Relaxed structures from a DFT study of interstitial C at the C core of the basal 30° Shockley partial in SiC (P63mc)

They can include metastable forms and reference structures, such as a clean host or a free molecule. Learned potentials proposed many of the starting structures, and made any amorphous part.

The defect in the dipole's cell (C449Si448), relaxed in r2SCAN:
897
Lattice="19.1785 -20.1684 -0.681 18.2296 20.1684 0.7312 0 0 12.3107" pbc="T T T"
C 15.367 -0.331 0.026
C 19.054 -2.835 0.138
Si 20.819 -2.2 0.119
Si 11.777 0.268 0.058
C 17.268 -17.956 0.202
Si 20.83 -17.33 0.211
C 20.898 -5.354 0.234
Si 19.107 -4.729 0.215
C 13.726 -2.856 0.225
C 24.433 -2.801 0.179
Si 15.478 -2.219 0.155
Si 26.209 -2.137 0.195
C 15.552 -15.434 0.289
C 20.885 -15.441 0.26
Si 19.112 -14.808 0.266
C 19.141 -12.913 0.293
C 24.5 -12.924 0.323
Si 15.585 -12.286 0.323
Si 20.925 -12.289 0.296
C 15.593 -10.402 0.319
C 20.933 -10.398 0.303
Si 17.369 -9.771 0.299
Si 22.715 -9.763 0.326
C 12.034 -7.888 0.345
C 17.361 -7.878 0.276
C 22.707 -7.862 0.317
Si 15.581 -7.258 0.288
Si 20.92 -7.245 0.28
C 15.559 -5.373 0.252
Si 13.778 -4.747 0.286
Si 24.474 -4.697 0.275
C 10.181 -0.455 0.292
C 13.806 -12.902 0.362
C 10.258 -10.388 0.423
C 26.289 -10.404 0.39
Si 12.038 -9.771 0.369
Si 10.257 -7.275 0.405
Si 26.286 -7.212 0.394
C 10.254 -5.4 0.405
C 26.281 -5.3 0.359
Si 10.219 -2.25 0.401
Si 28.071 -9.768 0.456
C 28.067 -7.856 0.481
Si 8.482 -4.784 0.519
Si 29.895 -4.699 0.547
C 31.673 -5.351 0.602
C 8.479 -2.92 0.596
C 29.939 -2.802 0.607
C 3.213 -2.846 0.689
Si 4.988 -2.22 0.686
Si 31.752 -2.192 0.696
C 5.046 -0.327 0.802
C 31.879 -0.297 0.844
Si 3.308 0.314 0.81
Si 8.648 0.253 0.828
Si 30.142 0.344 0.914
Si 35.417 0.322 0.851
C 3.418 2.204 0.897
C 30.202 2.243 1.028
Si 7.04 2.798 0.976
Si 33.738 2.846 0.967
C 7.082 4.693 1.017
Si 5.3 5.342 0.98
C 8.822 2.142 1.054
Si 28.48 2.973 1.142
Si 10.702 5.299 1.136
Si 32.017 5.376 1.07
C 10.692 7.214 1.134
Si 7.112 7.86 1.05
C 28.491 4.829 1.163
Si 26.711 5.422 1.239
C 26.709 7.299 1.231
Si 12.475 7.853 1.209
Si 28.489 7.907 1.171
C 12.466 9.754 1.219
Si 24.927 10.399 1.23
C 24.928 12.28 1.228
C 25 2.253 1.313
Si 12.533 2.786 1.339
C 12.503 4.687 1.256
C 17.868 4.726 1.349
C 23.184 4.754 1.319
Si 16.08 5.349 1.319
Si 21.406 5.373 1.338
C 16.054 7.246 1.281
C 21.385 7.265 1.308
Si 17.829 7.876 1.303
Si 23.155 7.897 1.284
C 17.819 9.765 1.295
C 23.15 9.777 1.269
Si 14.249 10.39 1.265
Si 19.597 10.398 1.296
C 14.253 12.291 1.288
C 19.603 12.292 1.308
Si 12.472 12.923 1.253
Si 17.827 12.914 1.316
Si 23.158 12.908 1.278
C 23.172 14.791 1.316
Si 16.079 15.438 1.348
Si 25.074 0.353 1.433
C 14.353 2.19 1.407
C 19.71 2.216 1.417
Si 17.922 2.836 1.411
Si 23.225 2.865 1.366
C 17.851 14.804 1.351
Si 21.407 15.43 1.353
C 16.129 17.334 1.411
Si 17.917 17.964 1.434
C 18.058 -0.322 1.54
C 23.344 -0.297 1.518
Si 19.807 0.32 1.514
C 17.997 19.859 1.516
C 12.736 -0.356 1.636
Si 14.479 0.294 1.565
C 19.927 -17.958 1.737
Si 18.164 -17.328 1.75
C 16.393 -2.846 1.696
C 21.732 -2.823 1.682
Si 18.15 -2.21 1.66
Si 23.502 -2.182 1.682
C 18.214 -15.439 1.8
Si 16.445 -14.804 1.827
Si 21.789 -14.813 1.809
C 21.818 -12.915 1.834
Si 18.252 -12.289 1.836
C 18.261 -10.402 1.837
Si 20.04 -9.768 1.838
C 14.699 -7.885 1.837
C 20.032 -7.872 1.82
Si 18.249 -7.253 1.808
C 12.907 -5.391 1.847
C 18.227 -5.365 1.766
C 23.583 -5.335 1.816
Si 16.442 -4.739 1.771
Si 21.784 -4.718 1.767
C 27.207 -2.722 1.815
Si 12.841 -2.235 1.772
C 16.471 -12.912 1.854
Si 12.925 -12.274 1.911
Si 23.606 -12.294 1.859
C 12.929 -10.397 1.9
C 23.611 -10.397 1.873
Si 14.705 -9.772 1.862
Si 25.395 -9.761 1.919
C 25.389 -7.849 1.923
Si 12.92 -7.27 1.871
Si 23.599 -7.231 1.861
Si 11.131 -4.771 1.931
Si 27.191 -4.655 1.904
C 11.099 -2.886 1.933
Si 9.366 -9.772 1.97
C 9.364 -7.895 1.952
Si 7.589 -7.277 2.027
Si 28.966 -7.224 2.038
C 7.594 -5.406 2.06
C 28.976 -5.318 2.054
Si 5.835 -4.752 2.123
Si 29.051 -2.159 2.147
Si 32.58 -4.723 2.166
C 5.861 -2.86 2.198
C 32.63 -2.825 2.235
Si 7.642 -2.254 2.166
Si 2.342 -2.208 2.24
Si 34.429 -2.201 2.277
C 7.723 -0.365 2.324
C 2.412 -0.313 2.329
Si 0.661 0.319 2.339
Si 5.979 0.293 2.345
Si 27.635 0.551 2.348
C 34.518 -0.306 2.378
Si 32.76 0.33 2.41
C 29.273 -0.293 2.458
C 6.108 2.182 2.479
C 32.844 2.22 2.501
Si 4.334 2.825 2.455
C 4.389 4.717 2.503
Si 9.788 2.733 2.639
Si 31.092 2.862 2.569
C 9.797 4.652 2.645
C 31.125 4.751 2.615
Si 8.004 5.311 2.576
C 8.009 7.223 2.596
C 27.62 2.37 2.705
Si 29.37 5.42 2.694
C 29.377 7.297 2.702
Si 9.795 7.851 2.661
C 9.788 9.756 2.685
Si 11.571 10.393 2.749
Si 25.852 2.919 2.823
C 25.828 4.792 2.796
Si 13.402 5.332 2.794
Si 24.055 5.397 2.842
C 13.378 7.234 2.762
C 18.722 7.255 2.848
C 24.044 7.283 2.82
Si 15.157 7.867 2.81
Si 20.494 7.884 2.845
Si 25.819 7.905 2.777
C 15.145 9.76 2.809
C 20.486 9.77 2.833
C 25.816 9.779 2.76
Si 16.926 10.394 2.832
Si 22.262 10.402 2.813
C 11.57 12.3 2.777
C 16.932 12.291 2.849
C 22.267 12.291 2.819
Si 15.152 12.915 2.837
Si 20.494 12.914 2.848
C 11.621 2.137 2.874
C 22.36 2.23 2.924
Si 15.253 2.826 2.93
Si 20.58 2.847 2.943
C 15.198 4.716 2.859
C 20.529 4.736 2.888
Si 18.747 5.361 2.883
C 15.177 14.807 2.871
C 20.515 14.801 2.885
Si 18.747 15.435 2.901
C 26.054 -0.247 2.987
Si 22.448 0.335 3.036
C 17.052 2.208 2.961
C 18.791 17.329 2.963
C 15.444 -0.335 3.091
C 20.702 -0.311 3.076
Si 17.173 0.312 3.063
C 19.053 -2.834 3.216
Si 15.508 -2.222 3.226
Si 20.816 -2.199 3.198
Si 11.823 0.244 3.187
C 17.268 -17.956 3.279
Si 20.832 -17.332 3.289
C 20.886 -15.442 3.338
Si 19.112 -14.809 3.344
C 15.572 -5.38 3.328
C 20.898 -5.354 3.313
Si 19.107 -4.729 3.293
C 13.764 -2.876 3.293
C 24.449 -2.788 3.256
Si 26.236 -2.118 3.278
C 15.552 -15.434 3.366
C 13.807 -12.903 3.44
C 19.141 -12.913 3.371
C 24.501 -12.926 3.4
Si 15.586 -12.288 3.4
Si 20.926 -12.29 3.374
C 15.595 -10.405 3.396
C 20.933 -10.399 3.381
Si 12.038 -9.776 3.446
Si 17.371 -9.773 3.376
Si 22.715 -9.765 3.405
C 12.036 -7.896 3.422
C 17.366 -7.881 3.353
C 22.707 -7.864 3.395
Si 15.588 -7.263 3.365
Si 20.92 -7.245 3.358
C 26.283 -5.3 3.435
Si 13.794 -4.763 3.359
Si 24.48 -4.69 3.352
C 10.257 -10.389 3.501
C 26.289 -10.405 3.468
Si 28.072 -9.769 3.534
Si 10.255 -7.292 3.478
Si 26.286 -7.212 3.471
C 10.251 -5.427 3.48
Si 10.255 -2.339 3.539
C 28.068 -7.856 3.558
Si 8.483 -4.793 3.592
Si 29.893 -4.7 3.63
C 31.672 -5.351 3.681
C 8.486 -2.92 3.672
C 29.935 -2.804 3.697
C 3.215 -2.845 3.763
Si 4.991 -2.219 3.753
Si 31.747 -2.187 3.781
Si 8.604 0.244 3.848
C 5.065 -0.326 3.861
C 31.859 -0.293 3.94
Si 3.318 0.313 3.876
Si 35.419 0.322 3.929
C 10.269 -0.522 4.036
Si 30.101 0.352 4.009
C 3.422 2.203 3.974
Si 7.04 2.798 4.047
Si 33.738 2.847 4.045
C 8.827 2.13 4.114
C 30.205 2.241 4.112
C 7.086 4.691 4.093
Si 5.301 5.341 4.056
Si 32.018 5.375 4.148
Si 7.113 7.859 4.128
Si 28.475 2.929 4.229
C 28.486 4.804 4.244
Si 10.71 5.306 4.203
C 10.695 7.217 4.209
Si 28.488 7.907 4.248
C 12.511 4.691 4.323
Si 26.713 5.416 4.317
C 26.71 7.296 4.309
Si 12.477 7.855 4.286
C 12.466 9.755 4.297
C 23.15 9.777 4.346
Si 14.25 10.39 4.343
Si 24.927 10.4 4.307
C 24.929 12.283 4.306
Si 12.472 12.922 4.331
C 25 2.262 4.387
Si 12.557 2.797 4.395
Si 23.226 2.866 4.442
C 17.868 4.726 4.43
C 23.183 4.754 4.396
Si 16.08 5.35 4.398
Si 21.405 5.373 4.416
C 16.054 7.247 4.36
C 21.385 7.265 4.386
Si 17.829 7.876 4.381
Si 23.154 7.897 4.361
C 17.819 9.765 4.373
Si 19.597 10.398 4.374
C 14.253 12.291 4.365
C 19.603 12.292 4.386
Si 17.827 12.914 4.394
Si 23.158 12.908 4.354
C 17.851 14.804 4.429
C 23.173 14.792 4.391
Si 16.079 15.438 4.426
Si 21.408 15.431 4.429
Si 25.113 0.37 4.494
C 14.377 2.194 4.472
C 19.712 2.216 4.498
Si 17.924 2.837 4.492
C 16.13 17.333 4.489
Si 17.918 17.964 4.511
C 12.896 -0.368 4.65
C 18.061 -0.32 4.633
C 23.364 -0.288 4.58
Si 14.575 0.298 4.607
Si 19.809 0.321 4.6
C 17.998 19.859 4.595
Si 18.154 -2.209 4.743
C 19.931 -17.96 4.815
Si 18.165 -17.329 4.828
C 18.229 -5.366 4.845
Si 21.785 -4.717 4.844
C 16.398 -2.846 4.781
C 21.735 -2.82 4.758
Si 12.895 -2.263 4.83
Si 23.506 -2.174 4.755
C 18.215 -15.44 4.878
Si 16.446 -14.805 4.906
Si 21.791 -14.813 4.886
C 16.471 -12.913 4.933
C 21.819 -12.916 4.912
Si 18.252 -12.29 4.914
Si 23.608 -12.297 4.937
C 18.261 -10.403 4.916
Si 14.71 -9.779 4.939
Si 20.04 -9.769 4.916
C 14.71 -7.896 4.914
C 20.032 -7.873 4.899
Si 12.934 -7.29 4.947
Si 18.25 -7.254 4.887
Si 23.599 -7.231 4.937
C 12.935 -5.425 4.923
C 23.584 -5.336 4.89
Si 16.445 -4.74 4.851
C 27.198 -2.731 4.896
Si 12.925 -12.274 4.989
C 12.93 -10.397 4.979
C 23.612 -10.399 4.952
Si 9.366 -9.773 5.05
Si 25.395 -9.762 4.997
C 9.364 -7.895 5.034
C 25.389 -7.849 5
Si 11.163 -4.843 4.995
Si 27.189 -4.658 4.983
C 11.183 -3.016 4.977
Si 7.59 -7.276 5.106
Si 28.965 -7.226 5.116
C 7.594 -5.399 5.139
C 28.973 -5.322 5.133
Si 5.831 -4.755 5.198
Si 32.582 -4.724 5.243
Si 7.615 -2.251 5.228
Si 29.022 -2.148 5.226
C 5.85 -2.865 5.271
C 32.635 -2.828 5.31
Si 2.346 -2.209 5.316
Si 34.431 -2.201 5.354
C 7.654 -0.362 5.358
C 2.427 -0.314 5.404
Si 0.667 0.318 5.416
Si 5.952 0.302 5.422
C 29.162 -0.263 5.519
C 34.525 -0.306 5.453
Si 32.772 0.331 5.479
Si 4.336 2.828 5.531
C 6.109 2.183 5.553
C 32.847 2.221 5.579
Si 31.096 2.864 5.643
C 4.391 4.716 5.58
C 10.357 -0.512 5.663
Si 9.83 2.765 5.687
C 9.807 4.663 5.713
C 31.127 4.752 5.692
Si 8.006 5.307 5.652
C 8.01 7.219 5.673
Si 9.795 7.847 5.74
C 27.592 2.373 5.778
Si 29.372 5.422 5.763
C 13.376 7.231 5.841
C 29.378 7.298 5.776
C 9.788 9.753 5.763
C 25.816 9.779 5.837
Si 11.57 10.392 5.828
C 11.668 2.162 5.928
Si 25.838 2.929 5.898
C 15.194 4.715 5.94
C 25.823 4.799 5.876
Si 13.398 5.329 5.875
Si 24.052 5.401 5.92
C 18.723 7.255 5.927
C 24.042 7.285 5.898
Si 15.156 7.866 5.889
Si 20.495 7.884 5.924
Si 25.818 7.904 5.854
C 15.144 9.759 5.887
C 20.487 9.77 5.911
Si 16.926 10.393 5.91
Si 22.262 10.402 5.891
C 11.57 12.299 5.855
C 16.932 12.29 5.927
C 22.267 12.291 5.896
Si 15.152 12.914 5.915
Si 20.494 12.914 5.926
C 15.178 14.806 5.948
C 25.948 -0.284 6.044
C 17.046 2.208 6.042
C 22.363 2.23 6.003
Si 15.248 2.826 6.011
Si 20.582 2.847 6.023
C 20.53 4.736 5.967
Si 18.748 5.361 5.962
C 20.515 14.802 5.962
Si 18.747 15.436 5.978
C 18.793 17.33 6.04
Si 11.952 0.272 6.089
Si 22.46 0.336 6.108
Si 27.59 0.555 6.142
C 15.426 -0.331 6.194
C 20.711 -0.311 6.156
Si 17.165 0.312 6.159
C 19.056 -2.834 6.298
C 24.433 -2.8 6.335
Si 15.508 -2.22 6.313
Si 20.82 -2.199 6.278
Si 26.208 -2.137 6.35
C 17.268 -17.957 6.357
Si 20.835 -17.334 6.367
C 15.552 -15.434 6.444
C 20.889 -15.444 6.415
Si 19.114 -14.81 6.422
C 19.142 -12.914 6.449
C 17.366 -7.881 6.432
Si 15.588 -7.263 6.443
Si 20.92 -7.245 6.436
C 15.572 -5.379 6.408
C 20.899 -5.354 6.39
Si 13.794 -4.762 6.439
Si 19.108 -4.729 6.373
Si 24.474 -4.697 6.431
C 13.763 -2.871 6.383
Si 10.276 -2.304 6.435
C 13.806 -12.903 6.519
C 24.505 -12.933 6.478
Si 15.586 -12.289 6.48
Si 20.927 -12.292 6.452
C 15.594 -10.405 6.476
C 20.934 -10.4 6.459
C 26.289 -10.407 6.546
Si 12.038 -9.775 6.525
Si 17.371 -9.773 6.454
Si 22.715 -9.765 6.482
C 12.035 -7.894 6.501
C 22.708 -7.863 6.473
Si 26.285 -7.213 6.55
C 26.281 -5.3 6.514
Si 8.943 0.292 6.521
C 10.258 -10.389 6.58
Si 28.072 -9.77 6.612
C 28.067 -7.857 6.636
Si 10.254 -7.29 6.561
C 10.251 -5.42 6.556
Si 8.488 -4.779 6.663
Si 29.895 -4.699 6.703
C 8.493 -2.876 6.733
C 31.673 -5.351 6.758
C 3.215 -2.845 6.841
C 29.939 -2.802 6.762
Si 4.989 -2.22 6.827
Si 31.752 -2.192 6.851
C 5.079 -0.33 6.948
C 31.879 -0.297 6.999
Si 3.323 0.311 6.962
Si 35.417 0.321 7.006
Si 30.141 0.344 7.069
C 8.877 2.117 7.146
C 3.428 2.2 7.052
Si 7.064 2.766 7.111
Si 33.738 2.846 7.123
Si 5.31 5.33 7.134
C 30.202 2.243 7.183
C 7.099 4.67 7.169
Si 32.017 5.375 7.226
Si 7.114 7.856 7.206
Si 28.48 2.972 7.298
C 28.491 4.828 7.318
Si 10.702 5.293 7.294
C 10.691 7.208 7.291
Si 28.488 7.906 7.327
C 12.503 4.689 7.409
Si 26.711 5.421 7.395
C 16.053 7.246 7.439
C 26.709 7.299 7.387
Si 12.474 7.851 7.365
Si 23.155 7.897 7.44
C 12.465 9.752 7.375
C 23.15 9.777 7.424
Si 14.249 10.389 7.42
Si 24.927 10.4 7.385
C 14.253 12.29 7.443
C 24.929 12.282 7.383
Si 12.472 12.922 7.409
Si 23.157 12.906 7.432
C 25 2.253 7.469
Si 12.541 2.797 7.484
Si 23.225 2.865 7.523
C 17.867 4.726 7.508
C 23.184 4.754 7.475
Si 16.078 5.349 7.478
Si 21.406 5.373 7.494
C 21.385 7.265 7.464
Si 17.829 7.875 7.459
C 17.818 9.765 7.451
Si 19.597 10.398 7.452
C 19.603 12.292 7.463
Si 17.826 12.914 7.471
C 17.851 14.804 7.506
C 23.171 14.791 7.468
Si 16.079 15.438 7.503
Si 21.406 15.43 7.506
Si 25.075 0.353 7.589
C 14.354 2.191 7.554
C 19.709 2.216 7.576
Si 17.92 2.837 7.572
C 16.129 17.333 7.567
Si 17.918 17.964 7.589
C 12.73 -0.358 7.721
C 18.058 -0.32 7.715
C 23.345 -0.297 7.676
Si 14.489 0.297 7.694
Si 19.808 0.321 7.68
C 17.997 19.859 7.671
C 21.732 -2.823 7.84
Si 18.152 -2.209 7.824
Si 23.503 -2.182 7.838
C 19.93 -17.96 7.891
Si 18.165 -17.329 7.905
C 18.227 -5.365 7.924
Si 16.443 -4.738 7.931
Si 21.784 -4.718 7.923
C 16.395 -2.844 7.864
Si 12.852 -2.245 7.903
C 18.215 -15.44 7.955
Si 16.446 -14.805 7.983
Si 21.795 -14.818 7.963
C 16.472 -12.912 8.011
C 21.821 -12.919 7.989
Si 18.253 -12.29 7.992
Si 23.609 -12.299 8.014
C 18.261 -10.402 7.994
C 23.612 -10.4 8.028
Si 14.705 -9.772 8.017
Si 20.04 -9.769 7.994
C 14.7 -7.884 7.991
C 20.032 -7.873 7.977
Si 12.921 -7.271 8.025
Si 18.249 -7.253 7.965
Si 23.599 -7.232 8.016
C 12.909 -5.39 7.999
C 23.583 -5.336 7.971
C 11.104 -2.88 8.029
C 27.207 -2.722 7.97
Si 12.925 -12.274 8.068
C 12.929 -10.396 8.057
Si 9.366 -9.771 8.128
Si 25.395 -9.762 8.074
C 9.364 -7.893 8.113
C 25.389 -7.85 8.078
Si 11.136 -4.778 8.061
Si 27.191 -4.655 8.06
Si 7.59 -7.275 8.181
Si 28.966 -7.225 8.193
C 7.596 -5.394 8.211
C 28.976 -5.319 8.21
C 9.021 -0.33 8.22
Si 5.827 -4.765 8.276
Si 32.58 -4.723 8.321
C 5.841 -2.866 8.349
Si 7.613 -2.336 8.344
Si 29.051 -2.159 8.302
C 32.631 -2.825 8.39
Si 2.344 -2.209 8.394
Si 34.429 -2.201 8.432
C 2.419 -0.314 8.479
C 34.518 -0.306 8.533
Si 0.664 0.318 8.491
Si 5.987 0.286 8.503
Si 27.635 0.551 8.503
C 29.273 -0.293 8.613
Si 32.76 0.33 8.565
C 6.141 2.166 8.63
Si 4.348 2.816 8.608
C 32.844 2.22 8.657
Si 31.092 2.862 8.724
C 4.399 4.707 8.658
Si 8.004 5.298 8.732
C 7.701 -0.403 8.762
Si 9.795 2.706 8.804
C 9.791 4.629 8.801
C 31.125 4.751 8.771
Si 29.37 5.42 8.849
C 8.009 7.214 8.751
Si 9.793 7.846 8.819
C 9.787 9.752 8.841
C 27.621 2.37 8.86
C 13.376 7.23 8.919
C 29.377 7.297 8.858
Si 25.819 7.905 8.932
C 25.817 9.78 8.915
Si 11.57 10.391 8.905
C 11.569 12.299 8.932
C 11.623 2.144 9.017
Si 25.853 2.919 8.978
C 15.19 4.712 9.017
C 20.529 4.736 9.044
C 25.829 4.792 8.952
Si 13.395 5.328 8.956
Si 18.747 5.361 9.04
Si 24.056 5.398 8.998
C 18.722 7.255 9.004
C 24.044 7.283 8.976
Si 15.155 7.865 8.967
Si 20.494 7.884 9.001
C 15.144 9.758 8.965
C 20.486 9.771 8.988
Si 16.925 10.393 8.988
Si 22.262 10.402 8.968
C 16.931 12.291 9.005
C 22.267 12.291 8.974
Si 15.152 12.914 8.992
Si 20.494 12.914 9.003
C 15.177 14.807 9.026
C 20.515 14.802 9.039
C 26.055 -0.247 9.143
C 17.036 2.206 9.12
C 22.359 2.23 9.081
Si 15.237 2.821 9.092
Si 20.579 2.848 9.101
Si 18.747 15.435 9.056
C 18.793 17.33 9.117
C 20.702 -0.312 9.237
Si 11.791 0.255 9.214
Si 17.138 0.31 9.229
Si 22.448 0.335 9.195
C 10.034 -0.468 9.27
C 15.38 -0.332 9.26
C 17.268 -17.956 9.434
Si 20.835 -17.333 9.442
C 19.052 -2.834 9.377
C 24.45 -2.788 9.411
Si 15.486 -2.219 9.387
Si 20.816 -2.199 9.357
Si 26.237 -2.118 9.434
C 15.552 -15.434 9.521
C 20.888 -15.443 9.492
Si 19.113 -14.809 9.499
C 19.142 -12.914 9.526
Si 20.927 -12.291 9.528
C 20.933 -10.4 9.536
Si 17.37 -9.771 9.532
C 17.362 -7.878 9.509
Si 15.582 -7.258 9.52
Si 20.919 -7.245 9.514
C 15.561 -5.373 9.485
C 20.898 -5.354 9.469
Si 13.78 -4.749 9.518
Si 19.106 -4.729 9.451
Si 24.48 -4.691 9.508
C 13.733 -2.857 9.455
C 13.807 -12.902 9.596
C 24.502 -12.93 9.556
Si 15.585 -12.287 9.556
C 15.593 -10.402 9.553
C 26.289 -10.406 9.623
Si 12.038 -9.771 9.602
Si 22.715 -9.765 9.559
C 12.035 -7.888 9.578
C 22.707 -7.864 9.55
Si 10.258 -7.278 9.635
Si 26.286 -7.213 9.626
C 10.254 -5.402 9.63
C 26.284 -5.301 9.59
Si 10.213 -2.348 9.611
C 10.258 -10.386 9.658
Si 28.072 -9.77 9.689
C 28.067 -7.857 9.713
C 31.672 -5.351 9.836
Si 8.479 -4.803 9.758
Si 29.893 -4.7 9.785
C 8.471 -2.932 9.841
C 3.213 -2.845 9.919
C 29.935 -2.804 9.852
Si 4.986 -2.219 9.92
Si 31.747 -2.187 9.936
C 5.063 -0.327 10.011
Si 3.316 0.312 10.031
C 31.859 -0.293 10.095
Si 35.419 0.321 10.083
C 3.427 2.201 10.126
Si 30.101 0.352 10.164
Si 7.048 2.783 10.218
Si 33.738 2.847 10.199
Si 5.305 5.335 10.214
Si 8.648 0.23 10.348
C 8.84 2.113 10.312
C 30.205 2.241 10.267
C 7.089 4.68 10.251
Si 32.018 5.376 10.303
Si 7.113 7.857 10.283
Si 28.475 2.929 10.384
C 28.487 4.804 10.4
Si 10.697 5.291 10.37
C 10.69 7.208 10.365
Si 12.473 7.85 10.442
Si 28.488 7.909 10.404
C 25 2.262 10.542
C 12.499 4.684 10.483
Si 26.713 5.417 10.473
C 16.053 7.244 10.516
C 21.385 7.266 10.541
C 26.711 7.297 10.464
Si 17.828 7.875 10.537
Si 23.155 7.897 10.517
C 12.465 9.752 10.453
C 17.818 9.765 10.528
C 23.151 9.778 10.501
Si 14.248 10.389 10.498
Si 19.596 10.398 10.529
Si 24.927 10.401 10.462
C 14.253 12.29 10.521
C 19.603 12.292 10.541
C 24.929 12.284 10.459
Si 12.472 12.922 10.486
Si 17.826 12.914 10.549
Si 23.157 12.906 10.51
C 23.171 14.791 10.547
Si 25.114 0.37 10.649
C 14.343 2.19 10.633
Si 12.527 2.788 10.573
Si 17.916 2.834 10.649
Si 23.226 2.866 10.597
C 17.866 4.725 10.585
C 23.184 4.755 10.551
Si 16.076 5.347 10.555
Si 21.406 5.374 10.571
C 17.851 14.804 10.584
Si 16.08 15.437 10.581
Si 21.406 15.43 10.585
C 16.13 17.333 10.643
C 23.366 -0.289 10.735
C 19.705 2.215 10.653
Si 17.919 17.964 10.666
C 17.999 19.859 10.747
C 12.687 -0.351 10.813
C 18.04 -0.321 10.786
Si 14.45 0.294 10.773
Si 19.796 0.319 10.755
C 16.382 -2.842 10.937
C 21.737 -2.821 10.914
Si 18.142 -2.21 10.899
Si 23.507 -2.174 10.91
C 19.93 -17.959 10.968
Si 18.165 -17.329 10.982
C 18.215 -15.439 11.033
Si 21.789 -14.812 11.042
Si 18.246 -7.252 11.042
C 18.223 -5.364 11.001
C 23.584 -5.336 11.045
Si 16.436 -4.736 11.008
Si 21.786 -4.717 10.999
Si 12.831 -2.233 10.99
Si 16.445 -14.805 11.06
C 16.471 -12.911 11.088
C 21.818 -12.915 11.067
Si 12.925 -12.272 11.144
Si 18.252 -12.289 11.069
Si 23.607 -12.295 11.091
C 12.929 -10.394 11.134
C 18.26 -10.401 11.071
C 23.611 -10.398 11.106
Si 14.705 -9.771 11.095
Si 20.039 -9.768 11.071
C 14.699 -7.883 11.069
C 20.03 -7.872 11.054
Si 12.921 -7.268 11.104
Si 23.599 -7.231 11.092
C 12.907 -5.389 11.079
Si 27.189 -4.658 11.138
C 11.101 -2.896 11.136
C 27.199 -2.732 11.052
Si 9.367 -9.767 11.205
Si 25.395 -9.761 11.151
C 9.366 -7.886 11.188
C 25.389 -7.849 11.155
Si 11.132 -4.776 11.155
Si 7.588 -7.278 11.263
Si 28.965 -7.226 11.271
C 7.591 -5.407 11.297
C 28.973 -5.322 11.288
Si 5.829 -4.756 11.358
Si 32.582 -4.724 11.398
C 5.845 -2.868 11.431
Si 7.609 -2.253 11.435
Si 29.022 -2.148 11.381
C 32.636 -2.828 11.465
Si 2.345 -2.209 11.474
Si 34.431 -2.201 11.509
C 2.422 -0.313 11.558
C 34.525 -0.306 11.607
Si 0.665 0.318 11.57
Si 5.925 0.298 11.594
Si 32.772 0.331 11.634
C 7.611 -0.38 11.691
C 29.162 -0.263 11.674
C 6.099 2.184 11.716
C 32.848 2.221 11.734
Si 4.331 2.829 11.689
C 4.388 4.719 11.737
Si 31.096 2.864 11.798
C 31.127 4.753 11.847
Si 8.004 5.308 11.813
C 8.008 7.22 11.829
C 27.592 2.373 11.934
Si 9.798 2.737 11.9
C 9.795 4.653 11.883
Si 29.372 5.422 11.918
C 29.378 7.299 11.931
Si 9.793 7.847 11.895
C 9.788 9.754 11.918
C 25.823 4.799 12.031
Si 13.393 5.324 12.032
C 13.375 7.228 11.995
Si 15.154 7.864 12.043
Si 25.819 7.906 12.009
C 15.144 9.758 12.042
C 25.818 9.782 11.992
Si 11.57 10.392 11.983
Si 22.263 10.402 12.046
C 11.569 12.299 12.01
C 11.63 2.163 12.109
Si 25.838 2.929 12.053
C 15.19 4.711 12.094
C 20.531 4.736 12.12
Si 18.748 5.36 12.116
Si 24.052 5.401 12.075
C 18.723 7.255 12.081
C 24.043 7.286 12.053
Si 20.495 7.884 12.078
C 20.487 9.771 12.066
Si 16.925 10.393 12.065
C 16.931 12.29 12.082
C 22.268 12.291 12.052
Si 15.152 12.914 12.07
Si 20.494 12.914 12.081
C 15.178 14.806 12.103
C 20.515 14.801 12.118
Si 18.747 15.436 12.134
C 25.949 -0.284 12.199
C 17.034 2.205 12.196
C 22.363 2.23 12.156
Si 15.234 2.818 12.169
Si 20.581 2.847 12.176
C 18.792 17.33 12.196
C 20.71 -0.312 12.305
Si 17.129 0.309 12.304
Si 22.459 0.335 12.26
Si 27.59 0.555 12.297
